Relaxed structures: amorphous Si50Al28Mg13Ti9 oxide

A learned potential made each cell by melting and quenching, and DFT then relaxed it at 0 K.

A cell of the glass, with its volume free (Al10Mg5O62Si18Ti3), relaxed in r2SCAN+rVV10:
98
Lattice="10.8611 0 0 0 10.8611 0 0 0 10.8611" pbc="T T T"
O 6.327 8.671 0.002
O 8.747 5.011 0.29
Si 5.079 7.698 0.253
Si 5.133 2.018 0.484
O 3.606 8.344 0.586
Al 0.569 2.17 0.726
O 6.725 2.428 0.684
O 1.645 9.935 0.709
O 8.094 10.847 1.055
O 0.09 3.723 1.204
Si 9.616 4.485 1.579
O 5.209 7.027 1.746
O 1.398 1.287 1.959
O 4.723 1.468 1.962
O 5.814 4.474 1.971
Al 6.945 3.219 2.249
Si 1.847 10.636 2.181
O 9.29 8.702 2.297
O 9.953 5.823 2.417
Ti 7.892 9.928 2.439
O 8.641 3.563 2.502
Mg 3.352 7.618 2.528
O 1.425 7.792 2.591
O 6.006 9.978 2.714
O 3.375 10.203 2.659
Si 5.476 5.769 2.776
Ti 10.443 7.467 2.783
Si 4.794 0.156 2.916
O 3.912 5.758 3.396
O 1.029 10.178 3.593
O 8.653 0.154 3.908
O 6.744 2.629 3.907
O 1.723 4.3 3.938
O 6.565 6.169 3.853
Al 1.379 8.54 4.235
O 4.24 3.341 4.316
O 4.852 0.79 4.4
O 10.694 2.359 4.434
Si 3.25 4.597 4.407
Mg 10.584 0.503 4.496
Mg 8.766 3.117 4.553
O 10.746 7.725 4.624
O 7.913 8.693 4.575
Si 5.384 2.291 4.791
O 2.914 8.018 4.824
Si 0.52 3.727 4.943
O 10.104 4.705 5.125
Al 7.034 7.27 5.083
Si 8.344 10.086 5.236
O 5.534 8.048 5.65
O 3.247 5.168 5.915
Mg 10.171 6.494 6.111
Si 3.922 8.187 6.079
O 9.742 10.247 6.076
O 8.125 6.542 6.219
O 7.099 10.531 6.196
O 8.389 2.108 6.266
O 5.711 2.312 6.344
O 1.321 3.534 6.361
O 4.018 9.692 6.599
Al 5.756 9.558 6.959
Al 6.838 1.265 7.145
Si 2.13 4.771 7.068
O 1.115 6.04 7.205
O 3.771 7.246 7.422
O 5.843 5.597 7.634
Al 7.564 5.619 7.577
O 10.47 8.037 7.617
Si 8.846 2.729 7.703
O 8.584 4.281 7.809
Al 10.031 9.695 7.795
O 5.71 0.088 8.071
O 10.361 2.399 8.137
O 6.145 8.223 8.176
Si 5.123 6.87 8.262
O 3.583 1.582 8.451
O 2.731 4.349 8.482
O 7.774 1.833 8.611
Al 0.696 7.068 8.599
O 0.29 10.796 8.571
O 8.5 9.752 8.738
Si 4.413 0.37 9.034
O 7.985 6.518 9.05
Si 0.13 1.384 9.217
Al 3.004 2.91 9.384
O 3.461 9.98 9.461
O 10.642 5.987 9.614
O 1.683 8.05 9.62
Ti 7.697 8.422 9.605
O 4.857 6.697 9.866
O 1.441 2.128 9.968
Si 9.185 6.233 10.168
O 5.25 0.716 10.397
Si 2.509 9.11 10.44
Mg 8.034 1.279 10.496
O 10.079 1.435 10.602
O 4.058 3.051 10.775
O 8.991 7.757 10.753

A cell of the glass, with its volume free (Al10Mg5O62Si18Ti3), relaxed in r2SCAN+rVV10:
98
Lattice="10.7216 0 0 0 10.7216 0 0 0 10.7216" pbc="T T T"
O 0.261 3.507 0.054
O 1.497 5.681 0.18
O 4.68 1.153 0.303
Si 5.689 10.6 0.391
Si 7.925 1.961 0.466
O 7.153 0.564 0.606
Al 2.11 3.968 0.554
O 9.608 9.654 0.85
Al 0.47 1.875 1.049
O 7.105 3.202 1.106
Mg 7.703 5.296 1.221
O 9.843 6.248 1.286
O 9.291 1.623 1.383
Si 4.305 5.9 1.529
O 5.392 9.666 1.656
O 3.33 4.621 1.751
O 1.778 2.718 1.854
O 5.798 5.267 1.866
Si 9.679 0.037 1.973
O 0.462 0.503 2.365
Al 5.896 3.534 2.35
O 4.019 7.14 2.569
Si 9.886 6.305 2.868
O 4.628 2.628 3.115
O 8.25 5.892 3.06
Al 2.903 2.955 3.169
Al 5.799 9.288 3.268
O 8.844 10.484 3.286
O 10.616 4.932 3.357
O 10.271 7.66 3.616
O 6.85 7.971 3.585
O 2.266 8.909 3.596
O 6.978 3.302 3.726
Si 3.306 7.8 3.964
Mg 1.373 10.528 3.999
O 6.452 10.719 4.104
O 2.527 1.538 4.346
O 2.227 4.173 4.303
Si 7.435 6.681 4.256
Mg 5.799 1.808 4.595
Si 0.655 4.248 4.604
O 4.609 8.96 4.62
Si 7.996 10.65 4.644
O 6.423 5.611 4.941
O 0.065 2.75 4.973
Si 7.001 4.09 5.131
O 3.185 6.744 5.115
Al 9.782 8.399 5.154
O 8.15 1.371 5.381
O 8.654 6.839 5.351
O 8.363 9.409 5.543
O 0.208 9.82 5.56
O 8.534 4.105 5.667
O 4.531 0.737 5.767
Si 3.146 1.734 5.837
O 0.429 5.206 5.913
O 6.036 3.234 6.078
Mg 2.955 5.133 6.058
Si 4.685 9.815 6.06
Ti 9.573 2.217 6.208
O 3.563 3.204 6.336
Al 9.452 5.506 6.255
O 2.146 1.069 6.909
O 10.125 8.096 6.948
O 3.392 9.491 6.953
O 5.949 9.495 7.023
Si 10.524 9.818 7.243
O 10.06 0.74 7.313
Al 5.042 3.594 7.576
O 9.682 3.266 7.713
O 8.836 5.817 7.829
O 4.078 5.128 7.938
Si 2.53 10.522 7.859
O 1.183 9.733 8.142
O 6.536 4.245 8.443
O 4.867 2.158 8.531
O 4.98 7.545 8.459
Ti 9.181 7.594 8.487
Si 6.031 8.753 8.501
Ti 8.212 4.131 8.744
O 7.464 8.041 8.742
O 9.721 9.434 8.839
O 2.489 6.931 8.856
Mg 10.254 1.893 9.04
Si 4.02 6.381 8.993
O 3.13 0.352 9.22
O 10.567 6.682 9.486
Si 3.883 1.737 9.713
O 8.412 2.328 9.697
O 5.723 9.776 9.708
Si 1.38 7.086 10.017
O 2.93 2.969 10.101
O 0.463 0.804 10.331
O 8.636 4.966 10.29
Al 0.097 9.782 10.276
O 4.318 6.214 10.622
O 1.286 8.534 10.644
Al 10.387 5.224 10.696

A cell of the glass, with its volume free (Al10Mg4O63Si18Ti4), relaxed in r2SCAN+rVV10:
99
Lattice="11.1011 0 0 0 11.1011 0 0 0 11.1011" pbc="T T T"
O 2.217 6.296 0.101
O 5.869 10.729 0.178
O 4.195 1.541 0.382
O 6.939 1.97 0.485
Si 9.948 5.199 0.534
Ti 2.077 8.595 0.592
Mg 7.274 9.083 0.73
Si 5.665 1.113 0.951
O 9.049 3.942 1.003
O 4.732 6.13 0.97
O 10.162 10.315 1.203
Si 3.197 6.04 1.413
O 10.432 6.148 1.731
O 1.554 9.738 1.856
O 2.765 4.691 2.137
O 2.922 7.47 2.15
O 8.215 7.504 2.353
Si 0.011 9.812 2.386
O 5.616 0.913 2.54
O 6.695 9.613 2.627
Si 9.707 7.096 2.83
O 1.308 2.601 3
O 10.677 8.388 3.023
O 4.145 9.831 3.146
Si 5.542 10.588 3.314
O 9.668 1.971 3.428
Si 1.994 3.994 3.411
Al 7.03 8.094 3.524
Al 3.914 8.162 3.506
Al 0.182 1.518 3.702
O 5.476 7.333 3.703
O 0.1 10.827 3.664
O 1.012 5.064 4.087
O 9.718 6.326 4.254
O 7.814 3.685 4.38
O 3.182 3.668 4.483
Si 8.743 2.456 4.642
O 5.823 10.855 4.888
O 3.285 7.56 4.989
O 7.87 8.524 4.957
Al 0.058 5.931 5.215
O 8.004 1.159 5.277
Mg 8.594 5.063 5.391
Mg 4.863 6.38 5.416
O 0.439 1.21 5.533
Al 0.243 10.485 5.489
O 6.91 5.919 5.785
O 9.818 2.997 5.872
O 1.713 9.787 5.856
Si 6.817 0.377 6.002
Si 2.945 3.756 6.078
Al 2.231 8.219 6.204
O 9.964 9.672 6.151
O 0.914 7.028 6.318
Si 8.464 9.16 6.287
O 1.347 3.534 6.454
Si 0.096 2.469 6.558
O 3.592 5.148 6.578
O 10.149 5.46 6.641
O 3.73 2.53 6.77
O 7.492 10.308 6.88
O 6.016 1.267 7.077
Si 6.974 6.798 7.092
O 5.528 7.495 7.118
O 8.138 7.921 7.421
Al 0.029 6.403 7.745
Si 4.949 2.222 7.753
O 2.967 7.967 7.772
O 11.05 1.96 8.07
O 5.7 3.606 8.198
Mg 3.136 6.045 8.196
O 7.326 5.824 8.391
Al 4.552 8.229 8.373
O 1.296 5.669 8.79
O 10.239 7.47 8.771
O 5.124 9.813 8.77
O 4.225 1.489 9.048
Si 6.822 4.385 9.074
O 8.081 3.443 9.389
O 10.905 10.744 9.413
Si 0.109 1.209 9.525
O 4.499 6.801 9.491
Ti 8.654 7.417 9.514
Ti 4.454 10.773 10.049
O 1.581 1.489 10.124
O 2.768 3.995 10.137
Al 3.091 2.281 10.297
Si 1.561 5.067 10.278
O 6.127 4.894 10.428
O 10.017 1.79 10.505
O 8.77 8.98 10.457
O 9.04 6.037 10.605
Si 5.545 6.391 10.694
O 6.645 7.56 10.718
O 3.239 9.612 10.679
Al 10.386 9.681 10.66
O 0.189 4.583 10.934
O 0.547 8.454 10.9
Ti 8.529 2.65 10.979

A cell of the glass, with its volume free (Al10Mg5O62Si18Ti3), relaxed in r2SCAN+rVV10:
98
Lattice="10.8632 0 0 0 10.8632 0 0 0 10.8632" pbc="T T T"
O 2.355 4.545 0.104
O 6.389 7.251 0.066
O 10.119 0.446 0.221
O 0.263 2.913 0.332
O 7.134 4.755 0.506
O 5.654 10.191 0.517
Si 4.224 0.005 0.65
Si 7.623 3.252 0.873
Si 3.683 5.156 0.904
O 0.118 5.57 0.886
O 3.147 9.677 0.897
Si 0.942 4.215 0.965
Al 6.328 8.704 1.105
O 6.306 2.394 1.212
O 7.93 9.221 1.473
O 4.132 1.165 1.847
O 4.268 3.948 1.758
O 3.478 6.477 1.793
Al 3.504 8.361 1.97
Si 4.974 2.507 2.161
O 8.598 3.151 2.16
O 1.426 3.819 2.448
O 10.346 8.918 2.424
O 5.215 8.22 2.451
Si 8.774 8.777 2.745
O 8.191 7.253 3.097
O 2.501 8.679 3.338
Mg 4.974 6.511 3.39
Al 0.773 8.888 3.532
O 5.222 2.76 3.715
Si 8.997 3.423 3.689
Si 1.105 3.183 3.886
O 9.194 5.003 3.86
O 6.514 5.312 3.894
O 10.413 2.748 4.05
Si 8 6.059 4.129
O 8.427 9.58 4.101
O 1.911 1.827 4.181
O 0.499 7.439 4.461
O 7.83 2.949 4.73
O 0.72 10.253 4.73
Al 6.071 3.755 4.835
O 1.594 4.306 4.948
Si 1.804 0.533 5.138
O 3.918 6.723 5.089
Mg 3.195 8.646 5.194
O 3.289 10.777 5.173
Al 7.789 10.218 5.506
O 6.398 0.393 5.574
O 8.053 6.383 5.701
Si 0.469 7.523 6.023
Al 4.77 0.063 6.127
O 8.847 0.58 6.248
Al 7.552 1.833 6.18
O 5.941 2.694 6.291
O 5.407 4.943 6.319
Si 1.341 4.762 6.462
Si 4.183 5.995 6.494
O 4.661 9.171 6.479
O 1.187 0.909 6.638
O 0.377 6.025 6.624
O 10.046 8.357 6.571
O 1.758 8.292 6.686
Mg 10.495 10.398 6.69
Al 8.525 7.521 6.847
O 7.51 9.03 6.776
O 2.86 5.078 7.114
O 0.547 3.62 7.27
O 4.354 0.828 7.593
O 7.94 3.012 7.576
Ti 6.269 3.811 7.777
O 4.451 6.96 7.764
Al 1.045 2.068 7.927
Si 4.516 8.597 8
Mg 9.585 3.721 8.276
O 8.113 7.503 8.535
Al 1.624 8.581 8.503
Si 7.389 8.944 8.463
O 2.538 2.512 8.69
O 0.3 9.798 8.667
Si 3.981 1.706 8.836
O 5.837 9.026 8.819
O 3.236 9.092 8.798
O 10.453 1.947 8.911
O 4.922 3.087 8.881
O 6.602 5.258 8.869
Mg 3.28 4.409 9.1
O 8.279 10.103 9.147
O 9.826 5.335 9.195
O 1.246 7.071 9.3
Ti 9.864 9.807 10.026
O 3.895 0.916 10.201
Ti 10.618 6.521 10.177
O 4.62 5.388 10.441
Si 6.292 5.767 10.385
Si 10.047 1.931 10.505
O 8.561 2.636 10.536
O 9.896 8.167 10.622

A cell of the glass, with its volume free (Al10Mg5O62Si18Ti3), relaxed in r2SCAN+rVV10:
98
Lattice="10.7303 0 0 0 10.7303 0 0 0 10.7303" pbc="T T T"
O 2.8 4.868 0.077
O 0.791 10.528 0.121
O 2.2 2.094 0.247
Al 10.015 0.889 0.272
Mg 1.13 8.529 0.504
O 8.397 10.613 0.513
O 7.588 3.327 1.159
O 10.716 7.29 1.205
O 7.106 8.394 1.275
O 5.887 10.729 1.539
Si 7.337 10.085 1.642
Si 2.702 4.76 1.677
O 6.966 5.819 1.841
O 10.237 1.448 1.935
O 2.722 8.557 1.898
O 1.152 4.705 2.132
Si 7.828 4.498 2.239
O 3.446 3.428 2.354
O 9.396 4.855 2.419
Al 10.677 6.117 2.39
O 3.391 0.544 2.489
O 3.524 5.876 2.46
Si 6.765 7.259 2.513
Si 2.661 9.86 2.873
Si 3.115 2.014 3.092
O 5.359 7.644 3.103
O 7.962 10.121 3.096
O 1.1 10.241 3.1
Si 0.285 0.901 3.235
Al 3.632 7.477 3.227
Mg 10.665 3.543 3.253
O 1.514 2.071 3.4
O 7.994 7.525 3.535
O 7.308 3.98 3.664
O 0.353 6.475 4.059
O 3.405 9.151 4.135
Mg 3.722 4.652 4.22
Si 8.349 8.984 4.188
O 4.041 2.283 4.407
O 10.16 1.2 4.532
O 9.864 9.13 4.567
O 2.9 6.542 4.774
O 5.39 5.185 5.047
O 10.606 3.72 5.143
Si 6.697 4.199 5.131
Si 1.327 6.831 5.265
O 5.256 0.116 5.402
O 7.426 9.175 5.482
Si 5.091 1.676 5.587
O 6.373 2.656 5.566
Al 4.17 9.508 5.728
Al 10.712 2.158 5.916
O 1.303 8.31 5.877
O 3.179 4.39 6.135
O 7.763 4.901 6.129
Al 10.63 9.275 6.085
O 4.611 7.898 6.295
O 1.827 2.049 6.472
Mg 9.809 4.759 6.58
O 0.868 5.969 6.639
Ti 4.311 6.181 6.574
O 0.345 0.146 6.67
O 2.995 10.275 6.742
O 4.334 2.08 6.976
Si 3.064 3.072 7.015
Si 7.763 9.009 7.044
Si 1.84 0.493 7.185
O 9.421 8.652 7.262
O 9.992 2.783 7.429
Al 7.319 5.961 7.513
O 7.053 7.686 7.576
O 5.573 5.537 7.707
O 7.505 10.381 7.789
O 9.018 5.942 8.04
Si 1.402 6.25 8.205
O 3.037 6.332 8.164
O 2.806 3.355 8.573
O 1.801 0.81 8.741
Al 9.587 7.465 8.669
Si 9.443 2.596 8.92
O 0.639 7.528 8.911
O 0.797 4.954 8.985
O 8.07 3.44 9.065
O 9.134 1.03 9.354
Al 7.585 0.084 9.455
Mg 4.533 5.631 9.527
O 8.451 8.068 9.843
O 6.247 1.253 9.906
Ti 1.653 3.614 9.913
O 6.278 9.517 9.918
O 10.579 2.718 10.123
O 5.34 3.996 10.16
O 5.866 6.873 10.173
Si 2.138 0.629 10.307
Ti 6.717 3.054 10.287
Si 6.899 8.031 10.273
O 3.498 10.523 10.472
Al 5.19 0.01 10.671

A cell of the glass, with its volume free (Al10Mg4O63Si18Ti4), relaxed in r2SCAN+rVV10:
99
Lattice="10.8338 0 0 0 10.8338 0 0 0 10.8338" pbc="T T T"
Si 9.817 3.073 0.115
O 6.946 0.225 0.228
O 0.112 1.94 0.324
Si 8.508 0.576 0.384
O 8.448 2.205 0.363
Si 2.396 9.365 0.777
O 2.574 1.883 1.029
Si 9.44 5.855 1.006
Si 6.743 7.198 1.02
O 9.815 4.273 1.165
O 7.448 8.602 1.324
O 7.841 6.033 1.35
O 1.589 8.151 1.354
O 5.272 1.772 1.478
Ti 2.946 3.969 1.654
O 9.083 0.052 1.837
O 3.392 10.157 1.775
O 5.36 7.217 1.864
O 10.351 6.687 2.028
Ti 3.765 1.075 2.238
O 4.481 4.578 2.218
O 1.828 5.137 2.528
Al 1.26 6.881 2.515
Al 7.948 9.629 2.545
Mg 6.617 2.018 2.959
O 3.122 2.583 3.222
Si 4.844 7.401 3.391
O 1.024 10.668 3.428
Al 10.126 10.66 3.384
O 6.925 10.801 3.412
O 0.047 2.87 3.455
O 3.215 7.405 3.496
O 9.301 9.031 3.504
O 8.102 2.986 3.789
O 4.587 0.679 4.031
Al 4.755 4.657 3.972
O 5.396 8.826 3.994
Mg 1.541 3.798 4.092
O 0.837 7.556 4.161
Si 9.614 2.533 4.32
O 5.425 6.199 4.275
O 5.652 3.178 4.368
Al 9.881 7.546 4.404
Si 5.707 10.344 4.404
O 9.442 0.937 4.507
O 9.681 5.871 4.796
Si 1.632 10.785 4.923
Al 3.903 2.312 4.968
O 3.411 4.121 5.093
Ti 2.387 7.796 5.244
O 2.834 9.66 5.236
O 2.352 1.318 5.35
Al 7.264 3.511 5.291
O 9.584 3.411 5.753
O 1.025 4.76 5.77
Si 10.23 4.931 5.971
O 7.393 5.083 5.986
O 9.57 8.292 5.977
O 0.439 10.4 5.974
O 5.927 10.528 6.004
O 3.205 6.586 6.212
Al 2.655 4.941 6.496
Mg 3.785 0.116 6.552
O 4.379 1.947 6.645
O 7.021 2.338 6.563
Si 10.767 9.025 6.67
O 1.272 8.115 6.875
Al 7.043 0.665 7.049
Si 6.748 5.399 7.416
O 10.075 5.456 7.524
O 8.459 10.667 7.5
O 5.458 4.462 7.567
O 6.445 6.987 7.64
Al 5.495 2.726 7.729
O 2.69 4.218 8.04
O 3.173 9.976 8.079
O 10.532 9.329 8.3
O 6.265 1.219 8.597
O 7.772 5.015 8.656
Mg 1.644 8.895 8.692
Si 9.018 9.841 8.731
Si 9.358 5.108 8.933
O 5.541 9.094 8.861
Si 6.632 7.891 8.953
O 8.101 8.561 9.064
Si 3.018 3.371 9.336
Si 4.132 9.666 9.32
O 2.06 2.006 9.356
O 4.582 2.804 9.423
O 9.875 3.639 9.439
O 9.348 10.727 10.041
O 4.325 0.15 10.24
O 9.659 6.128 10.199
O 3.143 8.7 10.238
O 6.324 7.063 10.297
Ti 5.625 1.33 10.352
Si 1.541 1.337 10.732
O 2.76 4.246 10.687
O 1.489 10.526 10.788
